Relaxed structures from a DFT study of Zn on Si's site in SiO2 (P3221)

They can include metastable forms and reference structures, such as a clean host or a free molecule. Learned potentials proposed many of the starting structures, and made any amorphous part.

A periodic cell (O96Si47Zn), relaxed in HSE06:
144
Lattice="-12.2981 4.2602 0 -2.4596 -12.7805 0 7.3788 4.2602 10.8321" pbc="T T T"
Si -13.44 -6.258 0.02
Si -6.027 -2.078 0.001
Si -11.003 -2.045 0.01
Si -8.576 -6.179 0.116
Si -8.49 2.208 0.075
O -2.178 -6.268 0.53
O -11.933 2.767 0.472
O -4.599 -10.212 0.616
O -9.524 -1.836 0.604
O -4.573 -1.825 0.634
O -7.118 -5.925 0.745
O -7.027 2.368 0.714
O -12.078 -5.803 0.785
O -4.677 -6.863 1.047
O -2.064 -2.395 1.093
O -2.168 -10.972 1.175
O -11.984 -2.545 1.187
O -7.046 -2.529 1.166
O -4.54 1.732 1.16
O -9.547 1.914 1.246
O -9.611 -6.561 1.301
Si -11.059 2.199 1.705
Si -3.624 -10.713 1.803
Si -6.051 -6.509 1.804
Si -1.17 -6.54 1.764
Si -3.515 -2.257 1.771
Si -8.492 -2.197 1.78
Si -5.977 1.928 1.849
Si -11.058 -6.276 1.958
O 0.508 -3.406 2.147
O -3.939 -3.669 2.427
O -1.697 0.692 2.441
O -1.618 -7.881 2.537
O -6.639 -7.846 2.471
O -11.578 -7.649 2.616
O -8.986 -3.505 2.569
O -6.407 0.557 2.562
O -1.154 -5.308 2.799
O -8.443 -0.995 2.833
O -3.503 -1.135 2.928
O 1.294 -0.986 2.902
O -3.552 -9.593 2.962
O -5.807 -5.42 2.959
O -5.921 3.065 2.983
O -10.899 -5.141 3.142
Si -0.225 -4.112 3.397
Si -7.473 -8.57 3.637
Si -4.888 -4.264 3.587
Si -7.482 0.006 3.63
Si -2.603 0.02 3.591
Si -2.604 -8.49 3.654
Si 2.226 0.082 3.656
Si -9.711 -4.241 3.77
O -1.227 -3.072 4.148
O -5.838 -3.092 4.155
O -8.372 1.186 4.247
O -3.51 -7.326 4.29
O -3.572 1.112 4.263
O -8.472 -7.588 4.417
O 0.927 -4.575 4.369
O 1.239 1.138 4.358
O -8.659 -5.055 4.633
O -3.983 3.633 4.727
O -1.719 -9.131 4.838
O -4.028 -4.843 4.824
O -6.706 -0.728 4.841
O -1.673 -0.581 4.76
O -9.163 3.621 4.775
O -10.306 -3.179 4.96
Si -6.021 -2.077 5.385
Si -1.2 -2.002 5.35
Si -3.597 2.236 5.415
Si -8.593 2.262 5.421
Si -8.426 -6.393 5.485
Si -3.516 -6.228 5.474
O -9.328 -2.24 5.495
Si 1.256 2.277 5.491
Zn 0.839 -5.755 5.672
O 0.267 -1.811 5.984
O 2.753 2.486 6.04
O -2.053 -6.019 6.113
O -4.624 -1.734 6.095
O -2.155 2.428 6.097
O -7.182 2.582 6.132
O -6.989 -6.185 6.152
O -6.985 -2.76 6.502
O 2.683 -2.598 6.53
O -2.171 -2.488 6.547
O -4.683 1.809 6.522
O -7.08 6.124 6.611
O -4.496 -6.738 6.651
O 0.314 1.811 6.71
Si -8.493 -2.494 6.977
O 0.309 -6.743 7.059
Si -3.607 -2.27 7.23
Si 1.23 -2.302 7.175
Si -6.115 2.048 7.214
Si 3.737 2.013 7.222
Si -5.952 -6.586 7.309
Si -1.178 1.963 7.288
Si -1.211 -6.506 7.432
O -9.148 -3.731 7.718
O -6.614 0.641 7.815
O 3.252 0.607 7.837
O -4.12 -3.66 7.85
O 0.618 -3.632 7.868
O -8.499 -1.179 7.93
O -1.684 0.556 7.88
O -1.877 -7.869 7.964
O -3.97 4.8 7.952
O 1.354 -1.156 8.301
O -5.926 -5.441 8.446
O -3.534 -1.193 8.43
O -5.978 3.149 8.382
O 3.728 3.116 8.4
O -1.179 3.044 8.482
O -1.309 -5.329 8.556
Si -7.605 -0.127 8.82
Si 2.235 -8.507 8.954
Si 2.334 -0.073 8.977
Si -4.951 -4.317 9.066
Si -0.264 -4.231 9.102
Si -2.629 -0.018 9.051
Si -5.012 4.249 9.054
Si -0.234 4.177 9.125
O 1.405 -7.328 9.643
O 3.724 -3.331 9.563
O -3.591 1.128 9.647
O -5.911 5.452 9.63
O 1.426 1.029 9.712
O -5.819 -3.208 9.829
O -1.12 -3.074 9.829
O -1.175 5.231 9.883
O -6.706 -0.819 9.965
O -3.935 -4.953 10.137
O 3.296 -0.788 10.055
O 5.694 3.689 10.064
O 0.748 -4.863 10.192
O -1.7 -0.563 10.248
O 0.816 3.544 10.171
O -4.168 3.605 10.259
Si 3.737 -2.188 10.715
Si 6.289 2.362 10.737
Si 1.326 -6.23 10.814

A periodic cell (O96Si47Zn, charge +2, net moment 2 μB), relaxed in HSE06:
144
Lattice="-12.2981 4.2602 0 -2.4596 -12.7805 0 7.3788 4.2602 10.8321" pbc="T T T"
Si -10.93 -2.027 0.02
Si -3.636 -6.239 0.055
O -2.352 -10.592 0.346
O -4.82 -9.963 0.581
O -7.035 -6.186 0.639
O -2.134 -6.084 0.61
O -9.438 -1.887 0.572
O -4.596 -1.73 0.595
O -7.097 2.56 0.618
O -11.744 -6.032 0.705
O -11.986 2.528 0.682
O -2.151 -2.555 1.076
O -9.531 1.785 1.133
O -4.679 1.767 1.126
O -9.508 -6.744 1.191
O -7.009 -2.528 1.201
O -11.945 -2.352 1.208
O -4.573 -6.752 1.254
Si -3.649 -10.527 1.498
Si -3.569 -2.195 1.746
Si -1.119 -6.411 1.825
Si -8.48 -2.305 1.807
Si -10.965 2.018 1.821
Si -6.116 2.04 1.791
Si -6.043 -6.536 1.874
Si -10.861 -6.567 2.021
O -1.559 0.826 2.162
O -6.655 0.678 2.449
O -1.459 -7.805 2.533
O -9.04 -3.659 2.483
O -4.121 -3.503 2.501
O -11.472 0.636 2.462
O -11.421 -7.937 2.583
O -6.524 -7.876 2.621
O -3.311 -9.565 2.706
O -3.382 -0.982 2.793
O -6.021 -5.301 2.904
O -1.156 -5.24 2.921
O -8.473 -1.15 2.928
O -6.033 3.183 2.923
O 1.451 -1.152 3.006
O -10.878 -5.415 3.112
Si -2.452 0.181 3.387
Si -2.492 -8.482 3.554
Si -5.06 -4.21 3.597
Si -0.159 -4.181 3.611
Si -7.566 0.002 3.59
Si -7.576 -8.511 3.67
Si -9.954 -4.212 3.691
Si -9.916 4.194 3.733
O -3.543 -7.411 4.126
O -3.418 1.256 4.118
O -8.536 -7.342 4.239
O -1.045 -2.997 4.246
O -10.924 -3.081 4.278
O -5.995 -3.122 4.325
O -8.53 1.086 4.281
O 1.439 1.092 4.319
O -1.484 -0.431 4.532
O -4.128 -4.908 4.714
O -6.612 -0.611 4.742
O -1.687 -9.183 4.753
O 0.714 -4.859 4.78
O -9.028 -4.823 4.854
O -8.988 3.556 4.894
O -4.346 3.567 4.903
Si -3.613 -6.312 5.301
Si -1.08 -1.785 5.299
Si -8.561 -6.251 5.436
Si 1.263 -6.218 5.433
Si -6.121 -1.971 5.429
Si -3.686 2.188 5.414
Si 1.29 2.239 5.442
Si -8.58 2.118 5.514
O -2.15 -6.121 5.931
O -7.078 -6.067 6.026
O 0.33 -1.575 6.037
O -9.574 -1.707 6.067
O -4.696 -1.668 6.138
O -2.271 2.511 6.11
O 2.718 2.5 6.129
O -7.166 2.129 6.29
O -4.604 -6.847 6.455
O -2.144 -2.163 6.476
O -4.655 1.493 6.543
O 0.291 -6.721 6.618
O 2.649 -2.614 6.616
O -7.123 -2.436 6.603
O 0.226 1.763 6.556
O -7.101 6.021 6.593
Si -6.039 -6.601 7.123
Si -3.578 -2.188 7.143
Si -1.211 -6.545 7.166
Si -8.601 -2.273 7.21
Si 1.216 -2.222 7.223
Si -1.205 2.046 7.216
Si 3.745 1.979 7.256
Si -6.028 1.774 7.358
O -3.973 -3.643 7.74
O 3.2 -7.922 7.828
O 0.542 -3.571 7.777
O -4.1 4.823 7.794
O -1.681 -7.921 7.854
O 3.244 0.584 7.889
O -1.732 0.659 7.885
O -5.883 -5.455 8.265
O -1.306 -5.363 8.266
O -6.427 0.436 8.312
O 3.732 -5.44 8.421
O 1.359 -1.163 8.43
O -5.883 2.994 8.392
O -1.118 3.137 8.39
O 3.821 3.084 8.427
O -3.56 -1.174 8.485
Si -4.915 -4.347 8.852
Si -0.345 -4.261 8.924
Si 2.322 -8.561 9.027
Si -4.972 4.188 8.984
Si -0.158 4.265 9.026
Si -2.525 -0.002 9.081
Si 2.297 -0.008 9.051
Si 4.568 -4.339 9.178
O -5.784 -2.951 9.206
O -1.081 5.44 9.636
O 1.429 -7.419 9.719
O -1.241 -3.134 9.657
O 3.722 -3.115 9.716
O 1.359 1.143 9.669
O -5.875 5.313 9.683
Zn -5.081 -1.132 9.828
O -3.63 0.929 9.828
O 0.588 -4.937 10.033
O -3.954 3.561 10.067
O 5.79 3.581 10.11
O -4.147 -4.843 10.154
O -1.577 -0.639 10.199
O 3.22 -0.614 10.236
O 0.74 3.633 10.205
O 5.358 -5.054 10.563
Si 1.18 -6.23 10.764
Si -1.108 -2.05 10.83
Si 6.279 2.211 10.8
Si 1.315 2.264 10.831
Si -1.157 6.538 10.808

A periodic cell (O96Si47Zn, charge -2), relaxed in HSE06:
144
Lattice="-12.2981 4.2602 0 -2.4596 -12.7805 0 7.3788 4.2602 10.8321" pbc="T T T"
Si -6.006 -10.515 0.025
Zn -13.39 -6.134 0.006
Si -1.158 -2.013 0
Si -8.477 -6.298 0.062
O -11.582 -5.859 0.539
O -6.975 -6.025 0.601
O -2.183 -5.984 0.588
O -7.089 2.531 0.618
O -4.57 -10.311 0.679
O -9.574 -1.788 0.659
O -4.646 -1.777 0.66
O -12.012 2.462 0.653
O -7.102 -2.503 1.137
O -9.532 1.772 1.141
O -4.62 1.802 1.144
O -4.568 -6.772 1.164
O -12.027 -2.528 1.151
O -2.184 -2.488 1.156
O -9.317 -6.799 1.337
O -2.098 -11.132 1.46
Si -1.203 -6.543 1.744
Si -10.874 -6.48 1.772
Si -6.025 -6.532 1.797
Si -8.547 -2.26 1.804
Si -3.634 -2.275 1.817
Si -10.981 2.01 1.799
Si -6.079 2.039 1.771
Si -3.559 -10.818 1.87
O -11.494 -7.859 2.39
O -1.73 -7.886 2.439
O -6.596 0.654 2.414
O -6.564 -7.9 2.452
O -4.13 -3.663 2.466
O -9.026 -3.635 2.476
O -11.471 0.619 2.453
O -1.823 0.637 2.489
O -1.09 -5.393 2.891
O -8.445 -1.121 2.943
O 1.39 -1.127 2.945
O -6.003 3.143 2.945
O -3.65 -9.652 3.028
O -5.983 -5.419 2.968
O -3.601 -1.184 3.001
O -10.813 -5.478 3.074
Si -9.974 4.312 3.53
Si -7.509 -8.521 3.602
Si -2.644 -8.542 3.59
Si -9.925 -4.288 3.649
Si -5.063 -4.278 3.63
Si -0.145 -4.284 3.567
Si -7.498 0.013 3.585
Si -2.68 -0.026 3.648
O -1.063 -3.132 4.218
O -8.424 -7.388 4.281
O -3.527 -7.366 4.255
O -10.86 -3.148 4.297
O -6.001 -3.139 4.27
O -8.43 1.136 4.257
O 1.393 1.127 4.281
O -3.636 1.059 4.355
O -1.682 -9.145 4.748
O 0.759 -4.926 4.74
O -6.532 -0.623 4.706
O -4.122 3.603 4.749
O -9.031 3.662 4.681
O -8.941 -4.854 4.8
O -4.148 -4.9 4.803
O -1.716 -0.659 4.779
Si -8.495 -6.263 5.431
Si -3.614 -6.284 5.433
Si 1.314 -6.271 5.428
Si -6.071 -1.997 5.415
Si -1.17 -2.036 5.399
Si -8.534 2.305 5.367
Si 1.292 2.262 5.406
Si -3.654 2.234 5.454
O -7.089 2.594 6.016
O -7.046 -6.067 6.093
O -2.171 -6.014 6.096
O -4.624 -1.793 6.083
O 0.269 -1.764 6.064
O -9.569 -1.702 6.115
O -2.201 2.451 6.11
O 2.732 2.517 6.087
O -2.17 -2.586 6.528
O -7.127 -2.434 6.536
O 2.74 -2.439 6.516
O -4.61 -6.861 6.56
O 0.287 -6.782 6.561
O -4.673 1.807 6.622
O 0.277 1.772 6.565
O -7.087 6.048 6.562
Si -6.046 -6.602 7.242
Si -1.146 -6.514 7.235
Si -3.611 -2.346 7.221
Si 1.308 -2.222 7.21
Si -6.154 2.03 7.208
Si 3.765 2.032 7.222
Si -8.535 -2.188 7.272
Si -1.163 1.98 7.252
O -4.089 -3.755 7.811
O -6.752 0.658 7.751
O -4.158 4.795 7.845
O -1.667 -7.89 7.887
O 3.242 -7.856 7.866
O 0.805 -3.595 7.882
O -1.635 0.601 7.927
O 3.273 0.653 7.895
O 1.382 -1.082 8.348
O -5.928 -5.541 8.415
O -1.019 -5.399 8.389
O 3.797 -5.344 8.428
O -3.461 -1.213 8.355
O -6.088 3.122 8.397
O -1.075 3.127 8.389
O 3.847 3.158 8.369
Si 2.337 -8.497 9.028
Si -0.094 -4.257 9.048
Si -5.131 -4.236 8.992
Si 2.303 0.045 9.033
Si -5.093 4.216 9.026
Si -0.159 4.281 9.037
Si -2.578 -0.08 9.064
Si -7.595 0.123 9.056
O -6.125 -3.116 9.386
O 3.675 -2.925 9.494
O 1.352 1.206 9.624
O 1.394 -7.386 9.702
O -1.052 -3.164 9.731
O -3.514 1.076 9.674
O -5.995 5.375 9.686
O -1.089 5.43 9.661
O 0.869 -4.879 10.177
O -4.169 -4.838 10.18
O -1.612 -0.672 10.211
O -4.153 3.566 10.16
O 5.711 3.612 10.167
O 0.766 3.672 10.213
O 3.171 -0.532 10.262
O -6.712 -0.193 10.29
Si 3.734 -1.963 10.782
Si -3.639 2.19 10.824
Si 1.284 2.278 10.826
Si -1.177 6.577 10.805

A periodic cell (O96Si47Zn, charge +1, net moment 1 μB), relaxed in HSE06:
144
Lattice="-12.2981 4.2602 0 -2.4596 -12.7805 0 7.3788 4.2602 10.8321" pbc="T T T"
Si -10.903 -1.97 0.013
Si -6.06 -1.997 0.011
Si -8.519 -6.321 0.052
Si -3.626 -6.263 0.054
O -2.501 -10.656 0.199
O -7.002 -6.172 0.567
O -2.12 -6.125 0.602
O -9.418 -1.815 0.588
O -4.593 -1.727 0.609
O -7.107 2.549 0.631
O -4.892 -9.912 0.67
O -11.987 2.522 0.661
O -11.813 -5.831 0.873
O -2.148 -2.559 1.057
O -4.708 1.735 1.122
O -9.543 1.775 1.129
O -7.008 -2.511 1.215
O -11.911 -2.28 1.212
O -9.404 -6.781 1.304
O -4.568 -6.741 1.263
Si -3.659 -10.532 1.467
Si -3.558 -2.203 1.747
Si -6.059 -6.514 1.834
Si -1.09 -6.399 1.817
Si -8.486 -2.293 1.819
Si -10.972 2.037 1.818
Si -6.128 2.037 1.807
Si -10.882 -6.51 1.936
O -1.576 0.828 2.15
O -11.406 -7.931 2.517
O -9.053 -3.649 2.469
O -4.103 -3.512 2.504
O -11.484 0.668 2.481
O -6.668 0.674 2.463
O -3.194 -9.589 2.644
O -6.551 -7.842 2.597
O -1.384 -7.775 2.571
O -3.369 -0.997 2.798
O -6.043 -5.273 2.866
O -1.181 -5.202 2.889
O -6.018 3.172 2.941
O -8.472 -1.158 2.962
O 1.442 -1.118 2.98
O -10.776 -5.513 3.208
Si -2.449 0.181 3.384
Si -2.436 -8.495 3.532
Si -5.065 -4.216 3.585
Si -0.177 -4.172 3.61
Si -7.573 0.004 3.611
Si -7.574 -8.492 3.663
Si -9.93 -4.249 3.691
Si -9.891 4.24 3.664
O -3.525 -7.441 4.076
O -3.418 1.251 4.114
O -8.526 -7.353 4.285
O -10.921 -3.122 4.278
O -5.968 -3.11 4.327
O -1.06 -3.004 4.279
O -8.534 1.095 4.29
O 1.452 1.112 4.295
O -1.481 -0.43 4.529
O -4.153 -4.954 4.694
O -1.694 -9.183 4.776
O 0.695 -4.89 4.756
O -6.612 -0.603 4.759
O -8.945 -4.773 4.863
O -9.002 3.582 4.854
O -4.29 3.586 4.868
Si -3.613 -6.357 5.261
Si -1.095 -1.779 5.319
Si -8.545 -6.223 5.439
Si 1.255 -6.245 5.408
Si -6.119 -1.967 5.438
Si -3.685 2.194 5.405
Si 1.289 2.227 5.438
Si -8.589 2.162 5.495
O -2.161 -6.138 5.912
O -7.055 -6.068 6.027
O -9.585 -1.715 6.039
O 0.315 -1.572 6.054
O -2.275 2.472 6.129
O -4.706 -1.657 6.16
O 2.698 2.5 6.157
O -7.172 2.223 6.261
O -4.598 -6.928 6.403
O -2.166 -2.138 6.493
O -4.688 1.52 6.509
O 0.219 1.724 6.542
O 0.283 -6.726 6.607
O 2.647 -2.587 6.601
O -7.135 -2.447 6.593
O -7.096 6.086 6.604
Si -6.019 -6.66 7.089
Si -1.218 -6.537 7.154
Si -8.616 -2.269 7.19
Si -3.594 -2.162 7.181
Si 1.22 -2.208 7.23
Si -1.205 1.995 7.228
Si -6.056 1.799 7.334
Si 3.747 2.006 7.27
O -3.977 -3.644 7.734
O 3.188 -7.917 7.818
O 0.551 -3.551 7.806
O -4.11 4.775 7.754
O -1.686 -7.906 7.86
O -1.723 0.609 7.904
O 3.279 0.604 7.914
O -5.82 -5.544 8.248
O -1.312 -5.336 8.233
O -6.499 0.464 8.221
O 3.693 -5.425 8.383
O 1.382 -1.141 8.423
O -5.885 2.986 8.409
O -1.094 3.108 8.386
O 3.802 3.114 8.443
O -3.601 -1.176 8.528
Si -4.899 -4.398 8.826
Si -0.368 -4.237 8.934
Si 2.323 -8.54 9.032
Si -4.975 4.19 8.976
Si -0.154 4.25 9.023
Si 4.566 -4.344 9.137
Si -2.558 -0.005 9.118
Si 2.324 -0.005 9.063
O -5.852 -3.06 9.172
O -5.883 5.338 9.639
O -1.08 5.416 9.646
O 1.461 -7.387 9.74
O -1.272 -3.126 9.67
O 3.713 -3.135 9.718
O 1.379 1.136 9.69
O -3.579 1.047 9.785
O 0.544 -4.942 10.044
Zn -5.06 -1.46 10.041
O -4.132 -4.862 10.138
O -3.952 3.634 10.088
O 5.791 3.59 10.106
O -1.626 -0.649 10.244
O 3.249 -0.625 10.237
O 0.758 3.629 10.196
O 5.31 -5.115 10.497
Si 1.157 -6.213 10.789
Si 6.279 2.213 10.78
Si -1.16 6.523 10.812

A periodic cell (O96Si47Zn, charge +1, net moment 1 μB), relaxed in HSE06:
144
Lattice="-12.2981 4.2602 0 -2.4596 -12.7805 0 7.3788 4.2602 10.8321" pbc="T T T"
Si -13.412 -6.271 0.027
Si -11.002 -2.063 0.031
Si -6.035 -2.113 0.02
Si -8.477 2.179 0.045
Si -8.546 -6.176 0.061
O -2.146 -6.267 0.544
O -11.931 2.692 0.509
O -4.546 -10.254 0.573
O -9.513 -1.871 0.608
O -4.57 -1.849 0.623
O -7.086 -5.95 0.69
O -7.002 2.345 0.656
O -12.057 -5.784 0.781
O -4.647 -6.851 1.064
O -2.064 -2.449 1.122
O -4.516 1.774 1.127
O -2.13 -10.992 1.187
O -9.589 -6.554 1.236
O -11.968 -2.552 1.223
O -7.049 -2.523 1.205
O -9.524 1.88 1.218
Si -11.023 2.155 1.733
Si -3.596 -10.742 1.792
Si -6.043 -6.512 1.787
Si -1.153 -6.535 1.796
Si -3.522 -2.276 1.776
Si -8.497 -2.17 1.812
Si -5.959 1.953 1.816
Si -11.017 -6.249 1.943
O 0.594 -3.448 2.255
O -6.619 -7.859 2.441
O -3.962 -3.683 2.427
O -1.693 0.671 2.425
O -6.358 0.58 2.544
O -1.622 -7.877 2.554
O -11.521 -7.632 2.599
O -8.986 -3.416 2.697
O -1.145 -5.302 2.828
O -8.45 -0.911 2.799
O -3.55 -9.613 2.944
O -5.858 -5.412 2.943
O -3.517 -1.138 2.918
O 1.36 -0.987 2.89
O -5.948 3.109 2.932
O -10.862 -5.121 3.135
Si -0.227 -4.125 3.474
Si -7.499 -8.534 3.604
Si -2.622 -8.501 3.644
Si -4.932 -4.262 3.572
Si -2.628 0.031 3.572
Si -7.456 0.053 3.597
Si -10.033 4.372 3.628
Si -9.761 -4.172 3.855
O -5.863 -3.075 4.133
O -1.24 -3.035 4.145
O -3.596 1.147 4.208
O -8.332 1.251 4.207
O -8.484 -7.493 4.328
O -3.565 -7.35 4.262
O 1.265 1.171 4.306
O 0.825 -4.601 4.534
O -4.064 3.652 4.736
O -8.73 -4.973 4.762
O -4.085 -4.855 4.815
O -6.721 -0.704 4.82
O -1.72 -0.551 4.772
O -9.144 3.677 4.788
O -1.757 -9.12 4.859
O -10.439 -3.128 5.044
Si -1.243 -1.973 5.348
Si -3.593 -6.252 5.432
Si -6.045 -2.058 5.357
Si -3.635 2.248 5.384
Si -8.565 2.307 5.39
Si -8.461 -6.38 5.485
Si 1.237 2.273 5.473
O -9.528 -2.176 5.659
O 0.221 -1.768 6.012
O -2.099 -6.05 6.064
O -4.661 -1.734 6.098
O -2.185 2.449 6.053
O 2.716 2.506 6.067
O -7.02 -6.214 6.159
Zn 1.241 -5.121 6.185
O -7.191 2.602 6.163
O -7.038 -2.753 6.445
O 2.66 -2.608 6.445
O -2.198 -2.487 6.546
O -4.699 1.781 6.5
O -7.115 6.051 6.592
O -4.519 -6.752 6.65
O 0.276 1.757 6.659
O 0.31 -6.66 7.013
Si -8.504 -2.518 7.014
Si 1.244 -2.256 7.133
Si -3.64 -2.272 7.226
Si -1.215 1.945 7.233
Si -6.113 2.029 7.22
Si 3.716 1.985 7.219
Si -5.981 -6.606 7.315
Si -1.327 -6.527 7.373
O 0.709 -3.722 7.742
O -9.098 -3.777 7.765
O -4.134 -3.679 7.83
O -6.634 0.616 7.796
O -1.753 0.554 7.826
O 3.193 0.592 7.833
O -1.836 -7.912 7.94
O 3.76 -5.442 7.945
O -3.975 4.78 7.968
O 1.372 -1.228 8.346
O -5.944 -5.452 8.444
O -3.566 -1.21 8.438
O -1.177 3.025 8.431
O -5.961 3.106 8.408
O 3.749 3.091 8.4
O -1.169 -5.375 8.488
Si -7.601 -0.138 8.833
Si 2.264 -8.558 8.985
Si 2.332 -0.098 9.008
Si -2.654 -0.022 9.029
Si -4.951 -4.338 9.055
Si -0.178 -4.229 9.071
Si -0.231 4.125 9.106
Si -5.011 4.223 9.075
O 1.413 -7.328 9.587
O 3.741 -3.336 9.581
O -5.922 5.427 9.638
O -1.045 -3.068 9.739
O -3.603 1.11 9.666
O -5.79 -3.232 9.849
O 1.396 0.969 9.753
O -1.149 5.211 9.836
O -6.699 -0.854 9.954
O -3.9 -4.99 10.083
O 0.841 -4.861 10.128
O 3.33 -0.793 10.058
O 0.82 3.494 10.142
O 5.681 3.656 10.13
O -1.665 -0.572 10.178
O -4.161 3.594 10.283
Si 3.771 -2.187 10.733
Si 1.375 -6.243 10.786
Si 6.289 2.312 10.773

A periodic cell (O96Si47Zn, charge -1, net moment 1 μB), relaxed in HSE06:
144
Lattice="-12.2981 4.2602 0 -2.4596 -12.7805 0 7.3788 4.2602 10.8321" pbc="T T T"
Si -6.076 -10.519 -0.001
Si -13.43 -6.267 0.011
Si -8.521 -6.25 0.025
Si -8.554 2.235 0.045
O -2.18 -6.018 0.623
O -4.608 -1.765 0.636
O -11.996 2.528 0.634
O -4.631 -10.261 0.665
O -11.98 -6.041 0.665
O -7.08 -5.994 0.693
O -9.529 -1.797 0.663
O -7.1 2.454 0.697
O -9.53 -6.816 1.146
O -4.626 -6.776 1.147
O -7.053 -2.546 1.122
O -2.158 -2.497 1.145
O -12.026 -2.445 1.127
O -2.162 -11.007 1.156
O -9.563 1.78 1.214
O -4.624 1.773 1.163
Si -3.61 -10.757 1.809
Si -10.972 -6.563 1.812
Si -6.059 -6.515 1.825
Si -1.169 -6.477 1.8
Si -8.498 -2.318 1.796
Si -3.601 -2.24 1.805
Si -11.034 2.01 1.821
Si -6.066 1.986 1.843
O -11.52 -7.942 2.441
O -1.67 -7.868 2.439
O -8.953 -3.732 2.404
O 0.706 -3.622 2.427
O -6.583 -7.896 2.465
O -4.128 -3.608 2.466
O -6.535 0.606 2.523
O -1.654 0.647 2.474
O -1.165 -5.34 2.936
O -8.388 -1.191 2.942
O -3.53 -1.1 2.945
O -3.525 -9.634 2.961
O -10.859 -5.471 2.973
O -5.94 -5.415 2.995
O 1.328 -1.13 2.98
O -5.993 3.13 2.982
Si -7.528 -8.5 3.624
Si -2.578 -8.502 3.607
Si -5.019 -4.264 3.638
Si -9.98 -4.241 3.561
Si -0.271 -4.172 3.609
Si -7.489 -0.064 3.647
Si -2.615 0.039 3.619
Si -9.99 4.236 3.614
O -10.982 -3.083 3.961
O -1.234 -2.948 4.093
O -8.456 -7.346 4.248
O -3.563 1.196 4.219
O -3.515 -7.382 4.276
O -5.972 -3.161 4.315
O -8.438 1.076 4.274
O 1.402 1.126 4.278
O -1.645 -9.149 4.748
O -9.048 3.583 4.746
O -4.051 -4.875 4.772
O -9.077 -4.843 4.774
O -6.569 -0.68 4.821
O -1.731 -0.54 4.838
O -4.146 3.67 4.801
O 0.522 -4.627 4.896
Si -3.554 -6.258 5.435
Si -8.538 -6.215 5.403
Zn 1.34 -6.192 5.425
Si -1.185 -1.966 5.371
Si -8.54 2.209 5.413
Si -3.626 2.276 5.415
Si 1.317 2.263 5.418
Si -6.011 -2.041 5.478
O -9.191 -1.821 5.941
O -7.077 -5.988 6.048
O -4.522 -1.763 6.035
O 0.294 -1.77 5.983
O -2.106 -6.049 6.083
O -7.099 2.48 6.079
O -2.176 2.492 6.076
O 2.761 2.498 6.077
O -4.609 -6.731 6.565
O -2.108 -2.512 6.581
O 2.738 -2.529 6.562
O -4.631 1.751 6.56
O 0.291 1.785 6.57
O -7.066 6.038 6.566
O -6.869 -2.554 6.743
O 0.371 -6.804 6.895
Si -6.066 -6.491 7.2
Si -8.406 -2.31 7.224
Si -3.561 -2.268 7.227
Si 1.27 -2.274 7.168
Si -6.076 1.996 7.226
Si -1.16 2 7.229
Si 3.782 2.009 7.221
Si -1.13 -6.506 7.301
O -4.13 4.907 7.84
O -1.762 -7.865 7.915
O -9 -3.666 7.872
O -4.095 -3.636 7.885
O 0.753 -3.627 7.859
O -6.577 0.621 7.886
O -1.654 0.614 7.881
O 3.279 0.614 7.851
O 1.355 -1.117 8.299
O 3.901 -5.463 8.417
O -5.983 -5.387 8.372
O -1.195 -5.343 8.439
O -3.505 -1.151 8.39
O -5.975 3.126 8.372
O -1.107 3.101 8.405
O 3.852 3.115 8.388
Si 2.329 -8.513 9.013
Si -5.039 -4.265 9.032
Si -0.17 -4.253 9.022
Si -7.499 -0.033 9.038
Si -2.589 -0.001 9.043
Si 2.312 -0.016 8.977
Si -5.035 4.267 9.011
Si -0.186 4.248 9.064
O 1.406 1.141 9.633
O 1.403 -7.396 9.702
O 3.839 -3.17 9.677
O -5.971 -3.135 9.696
O -1.046 -3.076 9.68
O -3.536 1.135 9.675
O -5.976 5.388 9.678
O -1.142 5.34 9.756
O 3.214 -0.673 10.139
O -4.072 3.646 10.145
O -4.12 -4.912 10.191
O 0.778 -4.892 10.166
O -6.541 -0.619 10.197
O -1.671 -0.607 10.223
O 0.781 3.621 10.193
O 5.713 3.633 10.177
Si 3.754 -2.03 10.812
Si 1.325 2.241 10.811
Si -3.6 2.265 10.829
Si 6.231 2.261 10.823
